Relaxed structures: Pnma NiSi(001) on Pnma Zr3N4(101)

3 cells of NiSi(001) on 1 of Zr3N4(101), with [010] along [010]; the film is strained by −1.5% and −4.9% in the plane and +4.1% along its normal. The learned potential PET-MAD placed the film on the substrate, for up to three pairs of terminations. DFT then relaxed up to 6 Å on each side of the interface, with the rest of the substrate held and the rest of the film rigid, and the same atoms of each slab alone.

The interface (64 N, 30 Ni, 30 Si and 48 Zr atoms), relaxed in r2SCAN+rVV10:
172
Lattice="3.2794 0 0 0 14.5696 0 0 0 57.6" pbc="T T F"
N 2.46 7.88 7.098
Zr 2.46 5.956 7.866
Zr 0.818 8.952 7.901
N 2.461 10.614 8.29
N 2.46 3.892 8.496
Zr 0.822 12.119 8.761
N 2.462 13.555 8.782
N 0.822 6.216 9.013
Zr 2.461 0.864 9.587
Zr 0.823 4.016 9.812
N 0.821 8.763 9.957
N 0.822 1.895 10.264
Zr 2.46 9.768 10.792
N 0.82 11.645 10.756
N 2.456 5.137 11.118
Zr 0.821 6.843 11.119
N 2.462 0.156 11.515
N 2.46 7.926 11.909
Zr 2.458 12.648 11.871
Zr 0.822 1.158 12.397
N 2.46 10.568 12.879
N 0.82 3.216 12.953
Zr 2.46 4.516 13.151
N 0.82 13.14 13.382
N 0.82 6.148 13.646
Zr 2.46 7.763 13.946
N 2.46 1.223 14.201
Zr 0.82 10.897 14.152
N 0.82 8.903 14.905
Zr 2.46 13.798 14.954
Zr 0.82 2.362 15.16
N 2.46 3.978 15.461
N 2.46 11.555 15.725
Zr 0.82 5.609 15.955
N 2.46 6.909 16.153
N 0.82 14.127 16.227
Zr 2.46 9.026 16.722
N 0.82 2.24 17.228
Zr 0.82 12.018 17.301
N 0.82 9.973 17.633
N 0.82 5.063 18.016
Zr 2.46 3.243 18.078
Zr 0.82 0.338 18.276
N 2.46 13.088 18.338
N 2.46 8.178 18.72
N 2.46 1.341 19.125
Zr 2.46 6.133 19.052
Zr 0.82 9.125 19.632
N 2.46 4.024 20.126
N 0.82 11.242 20.2
Zr 2.46 12.542 20.398
N 0.82 6.596 20.629
N 0.82 14.173 20.893
Zr 2.46 1.219 21.193
Zr 0.82 4.353 21.399
N 2.46 9.248 21.448
N 0.82 2.359 22.152
Zr 2.46 7.254 22.201
Zr 0.82 10.388 22.407
N 2.46 12.003 22.708
N 2.46 5.011 22.972
Zr 0.82 13.635 23.202
N 2.46 0.365 23.4
N 0.82 7.583 23.474
Zr 2.46 2.482 23.969
Zr 0.82 5.474 24.548
N 0.82 10.265 24.475
N 0.82 3.429 24.88
Zr 2.46 11.268 25.325
N 0.82 13.089 25.263
Zr 0.82 8.364 25.523
N 2.46 6.544 25.585
N 2.46 1.634 25.967
Zr 2.46 14.158 26.299
N 2.46 9.367 26.372
Zr 0.82 2.581 26.879
N 0.82 4.698 27.447
N 2.46 12.049 27.373
Zr 2.46 5.998 27.645
N 0.82 0.052 27.876
N 0.82 7.629 28.14
Zr 2.46 9.245 28.44
Zr 0.82 12.378 28.646
N 2.46 2.704 28.696
Zr 2.46 0.71 29.448
N 0.82 10.384 29.399
Zr 0.82 3.844 29.654
N 2.46 5.459 29.955
N 2.46 13.037 30.219
Zr 0.82 7.091 30.449
N 0.82 0.983 30.721
N 2.46 8.408 30.76
Zr 2.46 10.502 31.338
N 0.82 3.692 31.7
Zr 0.82 13.443 31.67
N 0.82 11.46 32.285
N 0.82 6.51 32.469
Zr 2.46 4.683 32.555
Zr 0.82 1.747 32.775
N 2.46 14.343 32.808
N 2.46 9.72 33.401
Zr 2.46 7.595 33.502
N 2.46 2.757 33.556
Zr 0.82 10.441 34.385
N 2.46 5.622 34.563
Zr 2.46 13.886 34.799
N 0.82 0.816 34.976
N 0.82 8.059 34.994
N 0.82 12.457 35.359
Zr 2.46 2.256 35.575
Zr 0.821 5.808 35.798
N 0.82 3.541 35.901
Si 0.821 8.553 36.686
Si 0.821 12.849 37.097
Si 0.821 3.585 37.617
Ni 2.46 9.815 37.676
Ni 2.46 14.52 37.819
Ni 2.46 7.396 37.938
Ni 2.46 5.024 38.134
Ni 2.46 12.184 38.507
Ni 2.46 2.53 38.668
Si 0.82 0.97 39.046
Si 0.821 10.699 39.032
Si 0.821 6.128 39.105
Si 2.46 8.82 39.826
Si 2.46 13.805 40.049
Si 2.46 4.175 40.208
Ni 0.82 2.587 40.739
Ni 0.82 12.28 40.716
Ni 0.82 7.513 40.807
Ni 0.82 9.868 41.257
Ni 0.82 0.149 41.374
Ni 0.82 5.075 41.463
Si 2.46 1.677 42.026
Si 2.46 11.36 42.008
Si 2.46 6.572 42.062
Si 0.821 3.444 42.948
Si 0.821 8.301 42.948
Si 0.821 13.157 42.948
Ni 2.46 0.091 43.624
Ni 2.46 4.948 43.624
Ni 2.46 9.804 43.624
Ni 2.46 2.519 44.263
Ni 2.46 7.376 44.263
Ni 2.46 12.233 44.263
Si 0.821 1.016 44.938
Si 0.821 5.872 44.938
Si 0.821 10.729 44.938
Si 2.462 4.11 45.833
Si 2.462 8.966 45.833
Si 2.462 13.823 45.833
Ni 0.823 2.608 46.517
Ni 0.823 7.465 46.517
Ni 0.823 12.321 46.517
Ni 0.821 0.168 47.127
Ni 0.821 5.025 47.127
Ni 0.821 9.881 47.127
Si 2.462 1.673 47.791
Si 2.462 6.53 47.791
Si 2.462 11.387 47.791
Si 0.82 3.445 48.765
Si 0.82 8.302 48.765
Si 0.82 13.158 48.765
Ni 2.46 0.07 49.327
Ni 2.46 4.927 49.327
Ni 2.46 9.783 49.327
Ni 2.46 2.469 49.971
Ni 2.46 7.326 49.971
Ni 2.46 12.182 49.971
Si 0.821 1.001 50.534
Si 0.821 5.857 50.534
Si 0.821 10.714 50.534

The slab of Pnma Zr3N4(101) alone (64 N and 48 Zr atoms), relaxed in r2SCAN+rVV10:
112
Lattice="3.2794 0 0 0 14.5696 0 0 0 43.2" pbc="T T F"
N 2.46 7.88 6.898
Zr 2.46 5.956 7.666
Zr 0.818 8.952 7.701
N 2.461 10.614 8.089
N 2.46 3.892 8.296
Zr 0.822 12.119 8.561
N 2.462 13.555 8.582
N 0.822 6.216 8.813
Zr 2.461 0.864 9.387
Zr 0.823 4.016 9.612
N 0.821 8.763 9.757
N 0.822 1.895 10.064
Zr 2.46 9.768 10.592
N 0.82 11.645 10.556
N 2.456 5.137 10.918
Zr 0.821 6.843 10.919
N 2.462 0.156 11.315
N 2.46 7.926 11.709
Zr 2.458 12.648 11.671
Zr 0.822 1.158 12.197
N 2.46 10.568 12.679
N 0.82 3.216 12.753
Zr 2.46 4.516 12.951
N 0.82 13.14 13.181
N 0.82 6.148 13.445
Zr 2.46 7.763 13.746
N 2.46 1.223 14.001
Zr 0.82 10.897 13.952
N 0.82 8.903 14.705
Zr 2.46 13.798 14.754
Zr 0.82 2.362 14.96
N 2.46 3.978 15.26
N 2.46 11.555 15.524
Zr 0.82 5.609 15.755
N 2.46 6.909 15.953
N 0.82 14.127 16.027
Zr 2.46 9.026 16.522
N 0.82 2.24 17.028
Zr 0.82 12.018 17.101
N 0.82 9.973 17.433
N 0.82 5.063 17.816
Zr 2.46 3.243 17.878
Zr 0.82 0.338 18.075
N 2.46 13.088 18.137
N 2.46 8.178 18.52
N 2.46 1.341 18.925
Zr 2.46 6.133 18.852
Zr 0.82 9.125 19.431
N 2.46 4.024 19.926
N 0.82 11.242 20
Zr 2.46 12.542 20.198
N 0.82 6.596 20.428
N 0.82 14.173 20.693
Zr 2.46 1.219 20.993
Zr 0.82 4.353 21.199
N 2.46 9.248 21.248
N 0.82 2.359 21.952
Zr 2.46 7.254 22.001
Zr 0.82 10.388 22.207
N 2.46 12.003 22.507
N 2.46 5.011 22.771
Zr 0.82 13.635 23.002
N 2.46 0.365 23.2
N 0.82 7.583 23.274
Zr 2.46 2.482 23.769
Zr 0.82 5.474 24.348
N 0.82 10.265 24.275
N 0.82 3.429 24.68
Zr 2.46 11.268 25.125
N 0.82 13.089 25.063
Zr 0.82 8.364 25.322
N 2.46 6.544 25.384
N 2.46 1.634 25.767
Zr 2.46 14.158 26.099
N 2.46 9.367 26.172
Zr 0.82 2.581 26.678
N 0.82 4.698 27.247
N 2.46 12.049 27.173
Zr 2.46 5.998 27.445
N 0.82 0.052 27.676
N 0.82 7.629 27.94
Zr 2.46 9.245 28.24
Zr 0.82 12.378 28.446
N 2.46 2.704 28.495
Zr 2.46 0.71 29.248
N 0.82 10.384 29.199
Zr 0.82 3.844 29.454
N 2.46 5.459 29.755
N 2.46 13.037 30.019
Zr 0.82 7.091 30.249
N 2.46 8.419 30.43
N 0.82 0.974 30.539
Zr 2.46 10.47 31
N 0.82 3.675 31.482
Zr 0.821 13.518 31.555
N 0.82 11.448 31.89
Zr 2.459 4.773 32.259
N 0.82 6.469 32.263
Zr 0.82 1.832 32.617
N 2.46 14.498 32.664
N 2.46 9.731 33.159
N 2.459 2.832 33.417
Zr 2.46 7.629 33.596
Zr 0.82 10.756 33.832
N 2.46 5.376 34.359
N 0.82 12.632 34.655
Zr 2.461 14.045 34.666
N 0.82 7.725 34.902
N 0.82 0.997 35.084
Zr 2.459 2.658 35.485
Zr 0.82 5.626 35.487
N 0.82 3.716 36.282

The strained slab of Pnma NiSi(001) alone (30 Ni and 30 Si atoms), relaxed in r2SCAN+rVV10:
60
Lattice="3.2794 0 0 0 14.5696 0 0 0 26.88" pbc="T T F"
Si 0.819 3.396 6.793
Si 0.819 8.253 6.793
Si 0.819 13.109 6.793
Ni 2.459 0.031 7.418
Ni 2.459 4.887 7.418
Ni 2.459 9.744 7.418
Ni 2.459 2.502 8.047
Ni 2.459 7.358 8.047
Ni 2.459 12.215 8.047
Si 0.819 1.007 8.608
Si 0.819 5.864 8.608
Si 0.819 10.72 8.608
Si 2.459 4.097 9.577
Si 2.459 8.954 9.577
Si 2.459 13.81 9.577
Ni 0.819 2.586 10.244
Ni 0.819 7.442 10.244
Ni 0.819 12.299 10.244
Ni 0.819 0.163 10.881
Ni 0.819 5.02 10.881
Ni 0.819 9.877 10.881
Si 2.459 1.67 11.533
Si 2.459 6.526 11.533
Si 2.459 11.383 11.533
Si 0.819 3.425 12.442
Si 0.819 8.281 12.442
Si 0.819 13.138 12.442
Ni 2.458 0.072 13.118
Ni 2.458 4.928 13.118
Ni 2.458 9.785 13.118
Ni 2.459 2.5 13.757
Ni 2.459 7.357 13.757
Ni 2.459 12.213 13.757
Si 0.819 0.996 14.432
Si 0.819 5.853 14.432
Si 0.819 10.71 14.432
Si 2.461 4.09 15.327
Si 2.461 8.947 15.327
Si 2.461 13.803 15.327
Ni 0.821 2.589 16.012
Ni 0.821 7.445 16.012
Ni 0.821 12.302 16.012
Ni 0.82 0.149 16.621
Ni 0.82 5.005 16.621
Ni 0.82 9.862 16.621
Si 2.461 1.654 17.286
Si 2.461 6.511 17.286
Si 2.461 11.367 17.286
Si 0.819 3.426 18.26
Si 0.819 8.282 18.26
Si 0.819 13.139 18.26
Ni 2.458 0.051 18.822
Ni 2.458 4.907 18.822
Ni 2.458 9.764 18.822
Ni 2.458 2.45 19.466
Ni 2.458 7.306 19.466
Ni 2.458 12.163 19.466
Si 0.82 0.981 20.029
Si 0.82 5.838 20.029
Si 0.82 10.694 20.029
